Relaxed point defects in Tb6PtI10 (P-1)

Each is one defect in a periodic cell, named by the atoms that it adds and removes. Nearby atoms may have rearranged, and its site needn't be the most stable one. Unless it was free, the lattice is the bulk crystal's, which may come from another functional.

One interstitial Pt atom (I30Pt4Tb18, charge -3, atomic moments summing to 0.6 μB), relaxed in r2SCAN+rVV10:
52
Lattice="-3.8991 -5.8685 -8.946 -8.8062 -3.3773 8.9066 -10.1124 9.2537 0.0402" pbc="T T T"
I -10.321 -2.488 -6.47
Tb -15.028 2.493 -6.509
I -7.052 -4.532 -5.676
Pt -3.865 -4.499 -5.532
I -12.381 2.032 -4.743
I -8.743 0.696 -4.176
I -16.494 0.758 -4.169
I -4.909 -1.283 -3.348
I -12.567 -1.423 -3.167
I -11.488 6.041 -2.52
I -8.899 -3.364 -2.362
Tb -14.118 1.153 -2.241
Tb -6.446 1.189 -2.124
I -15.195 4.096 -1.723
I -7.723 4.09 -1.695
I -12.894 -5.137 -1.638
Tb -9.813 -0.612 -1.561
Tb -17.451 -0.566 -1.508
Tb -2.379 -0.506 -1.368
I -19.014 2.069 -0.866
I -11.433 2.083 -0.862
Tb -14.233 -2.397 -0.761
Tb -6.457 -2.273 -0.807
I -3.792 2.283 -0.826
Tb -9.178 6.92 -0.734
Pt -15.246 0.04 -0.019
Pt -7.713 0.025 -0.03
Tb -16.288 2.457 0.713
I -19.061 -1.991 0.798
I -11.474 -1.92 0.788
Tb -8.694 2.45 0.76
I -3.794 -2.113 0.931
Tb -13.697 -6.829 1.084
Tb -5.441 0.618 1.362
Tb -13.061 0.678 1.476
I -7.401 -3.988 1.63
I -10.187 5.193 1.615
I -15.199 -4.004 1.7
Tb -20.788 0.755 1.709
I -11.029 -5.435 1.953
Tb -8.706 -1.178 2.184
Tb -16.344 -1.122 2.179
I -13.968 3.368 2.486
I -10.349 1.301 3.181
I -17.897 1.362 3.194
I -13.969 -0.683 4.147
I -6.452 -0.659 4.166
I -10.123 -2.605 4.76
I -16.271 4.669 5.766
I -12.663 2.59 6.429
Tb -7.824 -2.101 6.761
Pt -8.876 -3.337 8.877

One interstitial I atom (I31Pt3Tb18, charge -1), loosely relaxed in r2SCAN+rVV10:
52
Lattice="-3.8991 -5.8685 -8.946 -8.8062 -3.3773 8.9066 -10.1124 9.2537 0.0402" pbc="T T T"
I -10.399 -2.453 -6.472
Tb -15.015 2.455 -6.517
I -7.048 -4.539 -5.821
I -3.655 -4.209 -5.094
I -12.369 1.808 -4.974
I -8.762 0.667 -4.194
I -16.513 0.805 -4.191
I -12.574 -1.45 -3.155
I -4.911 -1.127 -3.161
I -8.944 -3.382 -2.403
Tb -14.127 1.143 -2.261
I -11.396 6.019 -2.336
Tb -6.568 1.289 -2.156
I -13.051 -5.22 -1.762
Tb -17.409 -0.611 -1.558
Tb -9.847 -0.617 -1.563
I -15.239 4.086 -1.619
I -7.726 4.137 -1.625
Tb -2.203 -0.505 -1.393
I -18.931 1.997 -0.951
I -11.458 2.085 -0.921
Tb -14.238 -2.419 -0.771
Tb -6.571 -2.33 -0.812
I -3.851 2.135 -0.754
Tb -9.092 6.939 -0.644
Pt -12.703 -9.157 0.037
Pt -15.236 0.025 -0.032
Pt -7.723 0.038 -0.036
I -18.991 -1.998 0.774
I -11.501 -1.916 0.79
Tb -16.286 2.428 0.752
Tb -8.797 2.446 0.77
I -3.836 -1.945 0.876
Tb -13.659 -6.763 0.979
I -10.925 -5.428 1.508
Tb -13.07 0.694 1.476
Tb -5.587 0.676 1.484
Tb -20.639 0.734 1.632
I -10.321 5.186 1.589
I -15.165 -4.021 1.725
I -7.355 -3.958 1.686
Tb -8.764 -1.181 2.169
Tb -16.313 -1.127 2.185
I -13.968 3.387 2.486
I -10.385 1.286 3.196
I -17.893 1.354 3.241
I -13.97 -0.666 4.161
I -6.476 -0.658 4.181
I -10.084 -2.695 4.744
I -16.281 4.647 5.774
I -12.686 2.528 6.453
Tb -7.776 -2.119 6.775

Tb in place of one Pt atom (I30Pt2Tb19, charge +1, atomic moments summing to 1.4 μB), relaxed in r2SCAN+rVV10:
51
Lattice="-3.8991 -5.8685 -8.946 -8.8062 -3.3773 8.9066 -10.1124 9.2537 0.0402" pbc="T T T"
I -10.096 -2.584 -6.459
Tb -14.891 1.859 -6.33
I -6.392 -4.687 -5.953
I -12.595 2.625 -4.609
I -16.605 0.683 -4.09
I -8.871 0.79 -4.139
I -5.14 -1.35 -3.432
I -12.515 -1.246 -3.217
I -8.874 -3.363 -2.533
I -11.285 5.613 -2.469
Tb -2.324 -0.984 -2.165
Tb -14.175 1.175 -2.163
Tb -6.483 1.229 -2.194
I -12.675 -5.056 -1.757
I -15.27 4.058 -1.673
I -7.59 4.1 -1.568
Tb -9.749 -0.641 -1.53
Tb -17.477 -0.653 -1.436
I -3.551 1.828 -0.914
Tb -14.201 -2.36 -0.823
Tb -6.533 -2.433 -0.839
I -19.134 2.016 -0.773
I -11.384 2 -0.783
Tb -9.197 6.877 -0.668
Pt -15.259 0.012 0.025
Pt -7.533 -0.021 -0.039
Tb -0.947 0.108 0.26
I -3.573 -2.021 0.638
Tb -13.515 -6.337 0.846
I -11.423 -2.032 0.804
Tb -16.3 2.424 0.79
Tb -8.562 2.366 0.81
I -19.136 -2.017 0.901
Tb -13.056 0.645 1.524
Tb -5.346 0.56 1.479
I -7.538 -4.066 1.598
I -15.313 -4.004 1.607
Tb -20.791 0.628 1.573
I -10.031 5.031 1.713
Tb -8.621 -1.19 2.143
Tb -16.336 -1.121 2.237
I -13.96 3.373 2.488
I -11.235 -5.828 2.612
I -10.279 1.25 3.187
I -17.958 1.313 3.186
I -6.304 -0.8 4.155
I -13.929 -0.74 4.164
I -10.071 -2.534 4.621
I -16.345 4.622 5.852
I -12.642 2.518 6.475
Tb -7.887 -2.177 6.777

Tb in place of one Pt atom (I30Pt2Tb19, charge +3), loosely relaxed in r2SCAN+rVV10:
51
Lattice="-3.8991 -5.8685 -8.946 -8.8062 -3.3773 8.9066 -10.1124 9.2537 0.0402" pbc="T T T"
I -10.188 -2.512 -6.476
Tb -15.166 2.08 -6.528
I -6.569 -4.599 -5.749
I -12.774 2.645 -4.725
I -8.86 0.734 -4.162
I -16.483 0.748 -4.123
I -4.924 -1.311 -3.274
I -12.52 -1.264 -3.233
I -8.914 -3.356 -2.513
I -11.366 5.921 -2.461
Tb -14.109 1.192 -2.161
Tb -6.518 1.174 -2.214
I -12.756 -5.191 -1.686
Tb -2.344 -0.671 -1.696
I -15.252 4.059 -1.652
I -7.68 4.055 -1.635
Tb -17.417 -0.651 -1.478
Tb -9.822 -0.641 -1.535
I -3.761 2.059 -0.889
Tb -6.583 -2.45 -0.828
Tb -14.162 -2.402 -0.835
I -19.026 2.062 -0.787
I -11.381 2.071 -0.823
Tb -8.98 6.697 -0.8
Pt -15.212 0.011 0.019
Pt -7.6 -0.002 -0.022
Tb -10.135 9.236 0.061
Tb -13.823 -6.676 0.799
I -11.433 -2.069 0.822
I -3.781 -2.042 0.78
Tb -8.653 2.414 0.834
Tb -16.229 2.456 0.823
I -19.041 -2.058 0.875
Tb -12.992 0.646 1.533
Tb -5.393 0.665 1.472
I -15.141 -4.05 1.635
I -7.553 -4.048 1.647
Tb -20.479 0.663 1.664
I -10.057 5.198 1.681
Tb -16.291 -1.164 2.211
Tb -8.709 -1.183 2.155
I -11.434 -5.92 2.454
I -13.9 3.363 2.511
I -10.293 1.271 3.231
I -17.9 1.313 3.257
I -6.342 -0.74 4.115
I -13.947 -0.732 4.161
I -10.025 -2.636 4.727
I -16.238 4.605 5.742
I -12.621 2.525 6.468
Tb -7.632 -2.08 6.551

Tb in place of one Pt atom (I30Pt2Tb19, charge -1), loosely relaxed in r2SCAN+rVV10:
51
Lattice="-3.8991 -5.8685 -8.946 -8.8062 -3.3773 8.9066 -10.1124 9.2537 0.0402" pbc="T T T"
I -10.251 -2.514 -6.439
Tb -15.13 2.342 -6.245
I -6.683 -4.458 -5.628
I -12.655 2.718 -4.568
I -8.858 0.711 -4.167
I -16.536 0.698 -4.077
I -5.06 -1.349 -3.377
I -12.503 -1.286 -3.195
I -8.895 -3.374 -2.401
I -11.363 6.138 -2.299
Tb -6.46 1.146 -2.208
Tb -14.14 1.173 -2.17
Tb -2.552 -0.33 -1.833
I -7.624 3.98 -1.788
I -12.769 -5.261 -1.644
I -15.25 4.062 -1.593
Tb -9.758 -0.622 -1.507
Tb -17.418 -0.638 -1.439
Tb -8.639 6.731 -0.936
Tb -14.153 -2.435 -0.78
Tb -6.504 -2.388 -0.767
I -19.09 1.983 -0.791
I -11.382 2.074 -0.829
I -3.895 2.262 -0.787
Pt -15.201 -0.018 0.027
Pt -7.569 0.019 -0.005
Tb -10.584 8.435 0.006
Tb -13.799 -7.069 0.717
Tb -8.628 2.436 0.747
I -11.395 -2.051 0.812
I -3.655 -1.941 0.756
Tb -16.314 2.366 0.814
I -18.945 -2.132 0.89
Tb -20.792 0.448 1.454
Tb -13.008 0.635 1.5
Tb -5.383 0.635 1.522
I -15.134 -4.083 1.627
I -7.571 -4.064 1.636
I -10.067 5.353 1.554
Tb -16.251 -1.208 2.227
Tb -8.648 -1.146 2.188
I -11.466 -6.031 2.404
I -13.918 3.368 2.43
I -17.962 1.231 3.197
I -10.283 1.35 3.165
I -13.868 -0.764 4.156
I -6.341 -0.729 4.176
I -10.105 -2.543 4.609
I -16.117 4.654 5.603
I -12.582 2.549 6.43
Tb -7.854 -2.351 6.778

Tb in place of one Pt atom (I30Pt2Tb19, charge -3, atomic moments summing to 1.2 μB), loosely relaxed in r2SCAN+rVV10:
51
Lattice="-3.8991 -5.8685 -8.946 -8.8062 -3.3773 8.9066 -10.1124 9.2537 0.0402" pbc="T T T"
Tb -13.431 2.799 -8.279
I -10.257 -2.519 -6.487
Tb -15.463 2.213 -6.517
I -6.704 -4.482 -5.681
I -12.835 2.666 -4.905
I -8.851 0.75 -4.158
I -16.614 0.652 -4.113
I -12.564 -1.271 -3.228
I -4.82 -1.304 -3.168
I -8.932 -3.241 -2.56
I -11.488 5.821 -2.536
Tb -6.442 1.12 -2.199
Tb -14.245 1.199 -2.25
I -7.464 3.975 -1.653
I -12.787 -5.239 -1.599
I -15.263 4.093 -1.624
Tb -9.823 -0.572 -1.519
Tb -1.979 -0.69 -1.323
Tb -17.656 -0.518 -1.331
I -18.934 2.386 -1.191
Tb -8.951 6.68 -1.216
I -11.442 2.085 -0.884
Tb -14.287 -2.411 -0.825
Tb -6.576 -2.396 -0.806
I -3.704 1.981 -0.775
Pt -15.249 0.004 -0.049
Pt -7.633 0.007 -0.011
Tb -8.68 2.418 0.746
I -3.914 -2.1 0.836
I -11.457 -2.024 0.788
Tb -16.484 2.336 0.781
Tb -13.584 -7.057 0.852
I -19.2 -2.096 0.939
Tb -19.903 1.081 1.409
Tb -13.104 0.637 1.462
Tb -5.432 0.612 1.505
I -10.039 5.32 1.486
I -15.15 -4.076 1.628
I -7.63 -4.043 1.61
Tb -16.405 -1.158 2.117
Tb -8.733 -1.172 2.191
I -13.97 3.358 2.374
I -11.318 -5.79 2.476
I -10.349 1.331 3.173
I -17.614 1.34 3.524
I -13.93 -0.809 4.107
I -6.435 -0.679 4.146
I -10.005 -2.623 4.845
I -16.177 4.675 5.495
I -12.746 2.584 6.48
Tb -7.656 -2.304 6.914

Tb in place of one Pt atom (I30Pt2Tb19, charge -2, atomic moments summing to 0.6 μB), relaxed in r2SCAN+rVV10:
51
Lattice="-3.8991 -5.8685 -8.946 -8.8062 -3.3773 8.9066 -10.1124 9.2537 0.0402" pbc="T T T"
I -10.259 -2.519 -6.435
Tb -15.139 2.341 -6.247
I -6.684 -4.46 -5.622
I -12.638 2.668 -4.593
I -8.838 0.706 -4.155
I -16.567 0.714 -4.06
I -5.086 -1.338 -3.4
I -12.506 -1.288 -3.2
I -8.883 -3.372 -2.385
I -11.359 6.142 -2.292
Tb -14.167 1.168 -2.185
Tb -6.436 1.157 -2.205
Tb -2.591 -0.327 -1.818
I -7.6 3.995 -1.78
I -12.761 -5.255 -1.638
I -15.237 4.066 -1.589
Tb -9.747 -0.627 -1.505
Tb -17.483 -0.627 -1.414
Tb -8.599 6.775 -0.93
Tb -14.167 -2.422 -0.789
Tb -6.462 -2.362 -0.763
I -19.089 2.037 -0.79
I -11.388 2.06 -0.842
I -3.89 2.272 -0.769
Pt -15.215 -0.014 0.027
Pt -7.569 0.029 -0.003
Tb -10.592 8.409 -0.004
Tb -13.789 -7.094 0.714
Tb -8.636 2.437 0.738
I -11.397 -2.049 0.81
I -3.67 -1.948 0.786
Tb -16.325 2.364 0.812
I -18.92 -2.176 0.934
Tb -20.785 0.423 1.413
Tb -13.013 0.631 1.493
Tb -5.374 0.636 1.519
I -10.069 5.341 1.535
I -15.121 -4.081 1.619
I -7.574 -4.062 1.622
Tb -16.253 -1.211 2.233
Tb -8.641 -1.152 2.186
I -11.453 -6.047 2.405
I -13.913 3.368 2.415
I -17.967 1.231 3.198
I -10.28 1.342 3.167
I -13.866 -0.75 4.153
I -6.345 -0.711 4.182
I -10.094 -2.554 4.617
I -16.125 4.648 5.549
I -12.605 2.562 6.435
Tb -7.842 -2.367 6.801

Tb in place of one Pt atom (I30Pt2Tb19, charge -4, atomic moments summing to 0.6 μB), loosely relaxed in r2SCAN+rVV10:
51
Lattice="-3.8991 -5.8685 -8.946 -8.8062 -3.3773 8.9066 -10.1124 9.2537 0.0402" pbc="T T T"
Tb -13.452 2.792 -8.258
I -10.254 -2.536 -6.483
Tb -15.491 2.235 -6.512
I -6.714 -4.456 -5.668
I -12.845 2.683 -4.916
I -8.843 0.757 -4.16
I -16.61 0.649 -4.116
I -12.546 -1.261 -3.242
I -4.813 -1.306 -3.17
I -8.94 -3.223 -2.565
I -11.475 5.816 -2.501
Tb -14.237 1.216 -2.27
Tb -6.438 1.125 -2.208
I -12.775 -5.25 -1.604
I -7.453 3.972 -1.634
I -15.282 4.089 -1.615
Tb -9.825 -0.556 -1.517
Tb -1.98 -0.693 -1.305
Tb -17.651 -0.475 -1.266
I -8.847 -6.848 -1.247
Tb -8.913 6.695 -1.211
I -11.435 2.093 -0.879
Tb -14.281 -2.426 -0.84
Tb -6.573 -2.399 -0.805
I -3.705 1.981 -0.785
Pt -15.166 -0.007 -0.086
Pt -7.626 0.007 -0.015
Tb -8.681 2.413 0.746
I -3.92 -2.116 0.837
I -11.45 -2.028 0.788
Tb -16.535 2.251 0.774
Tb -13.599 -7.061 0.85
I -19.215 -2.157 0.933
Tb -19.834 1.034 1.393
Tb -13.096 0.641 1.481
Tb -5.417 0.604 1.495
I -10.056 5.326 1.487
I -15.144 -4.065 1.623
I -7.631 -4.051 1.603
Tb -16.471 -1.08 2.049
Tb -8.735 -1.174 2.178
I -13.994 3.354 2.37
I -11.303 -5.833 2.468
I -10.335 1.334 3.185
I -17.629 1.368 3.583
I -13.966 -0.8 4.101
I -6.438 -0.687 4.132
I -10.003 -2.627 4.844
I -16.161 4.696 5.505
I -12.752 2.593 6.482
Tb -7.663 -2.315 6.928

Tb in place of one I atom (I29Pt3Tb19, charge +2), relaxed in r2SCAN+rVV10:
51
Lattice="-3.8991 -5.8685 -8.946 -8.8062 -3.3773 8.9066 -10.1124 9.2537 0.0402" pbc="T T T"
Tb -15.12 2.232 -6.695
I -10.217 -2.475 -6.46
I -6.63 -4.56 -5.709
I -12.803 2.779 -4.723
I -8.93 0.71 -4.165
I -16.497 0.778 -4.141
I -12.539 -1.177 -3.28
I -4.986 -1.248 -3.21
I -8.973 -3.344 -2.532
I -11.446 5.962 -2.497
Tb -14.141 1.25 -2.186
Tb -6.633 1.217 -2.208
I -12.586 -5.113 -1.638
I -15.33 4.118 -1.585
I -7.664 4.107 -1.637
Tb -17.323 -0.68 -1.508
Tb -2.241 -0.598 -1.517
Tb -9.981 -0.527 -1.414
Tb -6.572 -2.33 -0.793
I -3.868 2.075 -0.827
I -19.05 2.155 -0.793
I -11.441 2.201 -0.807
Tb -9.112 6.87 -0.771
Tb -13.978 -2.298 -0.725
Pt -15.176 0.017 0.028
Pt -7.675 0.058 0.007
Tb -10.318 -3.907 0.135
Tb -13.851 -6.855 0.748
I -19.031 -2.041 0.82
I -3.868 -2.038 0.84
Tb -16.223 2.378 0.844
Tb -8.688 2.509 0.822
Tb -20.642 0.599 1.499
Tb -12.98 0.615 1.531
Tb -5.464 0.655 1.544
I -15.121 -4.044 1.617
I -7.625 -4.058 1.696
I -10.106 5.24 1.686
Tb -16.272 -1.186 2.232
Tb -8.807 -1.039 2.192
I -11.381 -5.736 2.367
I -13.909 3.356 2.511
I -17.946 1.282 3.209
I -10.331 1.393 3.25
I -6.349 -0.791 4.141
I -13.937 -0.72 4.194
I -10.159 -2.519 4.75
I -16.193 4.581 5.751
I -12.451 2.509 6.52
Tb -7.742 -2.249 6.663
Pt -8.843 -3.347 8.898

Tb in place of one I atom (I29Pt3Tb19, charge +4), relaxed in r2SCAN+rVV10:
51
Lattice="-3.8991 -5.8685 -8.946 -8.8062 -3.3773 8.9066 -10.1124 9.2537 0.0402" pbc="T T T"
Tb -15.184 2.193 -6.679
I -10.248 -2.504 -6.489
I -6.628 -4.562 -5.752
I -12.795 2.712 -4.786
I -16.537 0.755 -4.174
I -8.94 0.751 -4.246
I -12.555 -1.253 -3.273
I -4.894 -1.233 -3.298
I -11.5 5.872 -2.579
I -8.953 -3.36 -2.488
Tb -6.609 1.219 -2.287
Tb -14.152 1.199 -2.229
I -15.303 4.091 -1.675
I -7.703 4.121 -1.67
I -12.704 -5.171 -1.632
Tb -9.856 -0.615 -1.593
Tb -17.376 -0.668 -1.54
Tb -2.284 -0.6 -1.479
Tb -6.577 -2.332 -0.945
I -11.441 2.078 -0.866
I -3.866 2.087 -0.905
Tb -14.146 -2.4 -0.847
I -19.046 2.009 -0.815
Tb -9.09 6.828 -0.679
Pt -7.643 0.034 -0.061
Pt -15.233 0.002 -0.024
Pt -0.06 -0.001 -0.028
Tb -13.953 -6.879 0.647
Tb -16.25 2.418 0.737
I -19.014 -2.106 0.806
I -3.873 -2.077 0.788
I -11.441 -2.024 0.819
Tb -8.684 2.444 0.774
Tb -20.663 0.466 1.429
I -7.83 -4.118 1.538
Tb -13.042 0.676 1.505
Tb -5.452 0.663 1.492
I -10.226 5.183 1.618
I -15.051 -4.088 1.659
Tb -8.739 -1.064 2.147
Tb -16.226 -1.268 2.169
I -14.018 3.378 2.505
I -17.992 1.285 3.215
I -10.352 1.345 3.199
I -6.365 -0.8 4.119
I -13.964 -0.678 4.157
Tb -18.755 4.057 4.279
I -10.188 -2.615 4.664
I -16.198 4.579 5.676
I -12.6 2.49 6.457
Tb -7.741 -2.098 6.721

Tb in place of one I atom (I29Pt3Tb19, charge -2, atomic moments summing to 1.2 μB), loosely relaxed in r2SCAN+rVV10:
51
Lattice="-3.8991 -5.8685 -8.946 -8.8062 -3.3773 8.9066 -10.1124 9.2537 0.0402" pbc="T T T"
Tb -15.066 2.214 -6.728
I -10.241 -2.555 -6.524
I -6.628 -4.617 -5.777
I -12.754 2.769 -4.755
I -16.435 0.747 -4.189
I -8.868 0.725 -4.225
I -4.916 -1.24 -3.364
I -12.527 -1.274 -3.347
I -8.976 -3.333 -2.543
I -11.362 5.99 -2.51
Tb -14.045 1.186 -2.195
Tb -6.608 1.182 -2.218
I -15.276 4.095 -1.655
I -12.631 -5.168 -1.64
I -7.632 4.099 -1.633
Tb -17.269 -0.695 -1.498
Tb -10.01 -0.634 -1.466
Tb -2.182 -0.587 -1.489
I -11.366 2.22 -0.928
Tb -6.678 -2.428 -0.817
I -18.923 2.023 -0.846
I -3.848 2 -0.79
Tb -9.016 6.889 -0.765
Tb -13.808 -2.316 -0.579
Pt -15.139 0.044 -0.053
Pt -7.715 -0.031 -0.055
Pt -12.682 -9.23 -0.046
Tb -13.732 -6.803 0.749
I -3.841 -2.071 0.793
I -18.973 -2.038 0.822
Tb -8.722 2.38 0.751
Tb -16.104 2.382 0.856
Tb -12.749 0.334 1.406
Tb -5.548 0.541 1.485
Tb -20.562 0.623 1.462
I -15.331 -4.207 1.561
I -7.601 -4.074 1.633
I -10.045 5.221 1.644
Tb -9.049 -1.236 2.031
Tb -16.031 -1.239 2.182
I -11.316 -5.79 2.385
I -13.753 3.248 2.475
Tb -12.67 -2.923 2.716
I -17.841 1.254 3.189
I -10.229 1.363 3.246
I -6.525 -0.785 4.088
I -13.892 -0.519 4.343
I -10.209 -2.515 4.767
I -16.18 4.602 5.721
I -12.373 2.501 6.572
Tb -7.696 -2.179 6.71

Tb in place of one I atom (I29Pt3Tb19, charge -4, atomic moments summing to 1.2 μB), relaxed in r2SCAN+rVV10:
51
Lattice="-3.8991 -5.8685 -8.946 -8.8062 -3.3773 8.9066 -10.1124 9.2537 0.0402" pbc="T T T"
Tb -15.08 2.247 -6.758
I -10.275 -2.569 -6.534
I -6.652 -4.604 -5.731
I -12.687 2.631 -4.799
I -16.401 0.741 -4.184
I -8.857 0.722 -4.239
I -12.503 -1.294 -3.34
I -4.925 -1.24 -3.341
I -8.996 -3.302 -2.565
I -11.37 6.018 -2.56
Tb -13.998 1.179 -2.194
Tb -6.628 1.191 -2.225
I -15.272 4.087 -1.679
I -12.653 -5.164 -1.636
I -7.649 4.088 -1.604
Tb -17.257 -0.695 -1.482
Tb -2.205 -0.571 -1.453
Tb -10.083 -0.606 -1.364
I -11.391 2.308 -0.981
I -18.908 2.015 -0.872
Tb -6.696 -2.435 -0.835
I -3.873 2.03 -0.817
Tb -9.026 6.885 -0.767
Tb -13.782 -2.29 -0.55
Pt -7.673 -0.049 -0.079
Pt -15.135 0.08 -0.053
Tb -13.743 -6.849 0.752
I -3.864 -2.111 0.805
I -18.967 -2.019 0.836
Tb -8.797 2.285 0.772
Tb -16.093 2.398 0.865
Tb -12.665 0.366 1.408
Tb -5.523 0.536 1.471
Tb -20.604 0.637 1.456
I -15.312 -4.204 1.567
I -7.581 -4.075 1.617
I -10.042 5.212 1.644
Tb -9.149 -1.203 1.983
Tb -15.973 -1.226 2.184
I -11.311 -5.789 2.365
I -13.746 3.281 2.49
Tb -12.645 -2.953 2.751
I -17.85 1.252 3.173
I -10.227 1.371 3.36
I -6.539 -0.799 4.065
I -13.863 -0.51 4.346
I -10.169 -2.562 4.765
I -16.181 4.603 5.714
I -12.38 2.501 6.572
Tb -7.7 -2.161 6.71
Pt -18.89 5.882 8.908

Tb in place of one I atom (I29Pt3Tb19, charge +3, atomic moments summing to 0.6 μB), loosely relaxed in r2SCAN+rVV10:
51
Lattice="-3.8991 -5.8685 -8.946 -8.8062 -3.3773 8.9066 -10.1124 9.2537 0.0402" pbc="T T T"
Tb -15.177 2.201 -6.668
I -10.249 -2.511 -6.483
I -6.632 -4.553 -5.764
I -12.785 2.715 -4.785
I -16.526 0.747 -4.171
I -8.936 0.766 -4.241
I -12.545 -1.255 -3.273
I -4.908 -1.238 -3.29
I -11.509 5.881 -2.579
I -8.951 -3.358 -2.494
Tb -6.607 1.222 -2.273
Tb -14.146 1.194 -2.222
I -15.31 4.09 -1.663
I -7.706 4.118 -1.673
I -12.683 -5.21 -1.649
Tb -9.845 -0.611 -1.584
Tb -17.384 -0.647 -1.517
Tb -2.277 -0.59 -1.482
Tb -6.583 -2.333 -0.928
I -11.431 2.083 -0.87
I -3.87 2.092 -0.893
Tb -14.137 -2.41 -0.845
I -19.069 2.017 -0.836
Tb -9.098 6.842 -0.698
Pt -7.645 0.034 -0.056
Pt -15.217 -0.006 -0.024
Pt -0.068 -0.014 -0.004
Tb -13.923 -6.875 0.626
Tb -16.257 2.392 0.741
I -19.016 -2.114 0.807
I -3.871 -2.075 0.793
I -11.431 -2.033 0.804
Tb -8.684 2.445 0.766
Tb -20.65 0.475 1.414
Tb -13.038 0.669 1.499
Tb -5.46 0.651 1.491
I -7.787 -4.102 1.551
I -10.206 5.19 1.621
I -15.061 -4.083 1.659
Tb -8.749 -1.069 2.148
Tb -16.23 -1.24 2.169
I -14.001 3.379 2.481
I -18.003 1.334 3.226
I -10.349 1.355 3.196
I -6.37 -0.836 4.114
I -13.97 -0.669 4.164
Tb -18.77 4.194 4.343
I -10.325 -2.544 4.648
I -16.116 4.477 5.684
I -12.592 2.5 6.467
Tb -7.787 -2.265 6.63

Tb in place of one I atom (I29Pt3Tb19, charge +1, atomic moments summing to 0.7 μB), loosely relaxed in r2SCAN+rVV10:
51
Lattice="-3.8991 -5.8685 -8.946 -8.8062 -3.3773 8.9066 -10.1124 9.2537 0.0402" pbc="T T T"
Tb -15.119 2.238 -6.696
I -10.25 -2.495 -6.456
I -6.649 -4.55 -5.728
I -12.813 2.807 -4.719
I -8.894 0.692 -4.188
I -16.509 0.809 -4.141
I -12.55 -1.149 -3.312
I -4.968 -1.246 -3.212
I -8.978 -3.333 -2.498
I -11.431 5.974 -2.482
Tb -6.634 1.218 -2.192
Tb -14.145 1.266 -2.181
I -12.612 -5.103 -1.624
I -15.342 4.123 -1.591
I -7.671 4.116 -1.634
Tb -17.313 -0.661 -1.503
Tb -2.238 -0.588 -1.505
Tb -9.999 -0.54 -1.415
Tb -13.971 -2.299 -0.774
Tb -6.573 -2.318 -0.784
I -19.034 2.132 -0.782
I -3.861 2.089 -0.817
I -11.438 2.218 -0.845
Tb -9.097 6.875 -0.758
Pt -15.161 0.018 0.017
Pt -7.704 0.034 0.006
Tb -10.342 -3.818 0.248
Tb -13.846 -6.861 0.739
I -19.017 -2.043 0.817
I -3.859 -2.034 0.845
Tb -8.71 2.461 0.802
Tb -16.19 2.378 0.858
Tb -20.635 0.593 1.499
Tb -12.929 0.578 1.494
Tb -5.511 0.637 1.52
I -15.065 -4.034 1.613
I -7.57 -4.057 1.689
I -10.11 5.244 1.683
Tb -8.916 -1.156 2.144
Tb -16.246 -1.194 2.209
I -11.401 -5.773 2.435
I -13.866 3.348 2.493
I -17.928 1.264 3.217
I -10.313 1.367 3.26
I -6.417 -0.774 4.135
I -13.935 -0.708 4.192
I -10.168 -2.547 4.778
I -16.186 4.604 5.755
I -12.463 2.531 6.496
Tb -7.742 -2.223 6.668
Pt -8.834 -3.346 8.902

Tb in place of one I atom (I29Pt3Tb19, charge -1, atomic moments summing to 1.9 μB), loosely relaxed in r2SCAN+rVV10:
51
Lattice="-3.8991 -5.8685 -8.946 -8.8062 -3.3773 8.9066 -10.1124 9.2537 0.0402" pbc="T T T"
Tb -15.07 2.21 -6.722
I -10.224 -2.553 -6.516
I -6.625 -4.611 -5.774
I -12.753 2.758 -4.755
I -16.427 0.736 -4.173
I -8.889 0.729 -4.208
I -4.913 -1.226 -3.353
I -12.518 -1.273 -3.345
I -8.974 -3.333 -2.531
I -11.366 5.986 -2.513
Tb -14.047 1.175 -2.181
Tb -6.615 1.19 -2.214
I -12.655 -5.188 -1.659
I -15.272 4.079 -1.654
I -7.624 4.1 -1.632
Tb -17.258 -0.691 -1.488
Tb -9.99 -0.639 -1.453
Tb -2.186 -0.602 -1.489
I -11.36 2.219 -0.927
Tb -6.664 -2.424 -0.828
I -18.919 2.02 -0.84
I -3.846 2.007 -0.806
Tb -9.021 6.877 -0.769
Tb -13.822 -2.342 -0.643
Pt -12.685 -9.231 -0.049
Pt -15.111 0.007 -0.007
Pt -7.699 -0.023 -0.049
Tb -13.757 -6.826 0.729
I -3.839 -2.075 0.795
I -18.975 -2.04 0.833
Tb -8.704 2.391 0.763
Tb -16.102 2.377 0.851
Tb -12.733 0.398 1.409
Tb -5.53 0.547 1.492
Tb -20.573 0.619 1.463
I -15.336 -4.182 1.563
I -7.581 -4.074 1.625
I -10.046 5.223 1.648
Tb -8.993 -1.229 2.036
Tb -16.121 -1.22 2.212
I -11.343 -5.778 2.367
I -13.759 3.256 2.48
Tb -12.682 -2.884 2.658
I -17.867 1.268 3.187
I -10.216 1.356 3.255
I -6.505 -0.792 4.093
I -13.92 -0.52 4.314
I -10.207 -2.543 4.741
I -16.166 4.604 5.733
I -12.403 2.49 6.569
Tb -7.684 -2.182 6.709
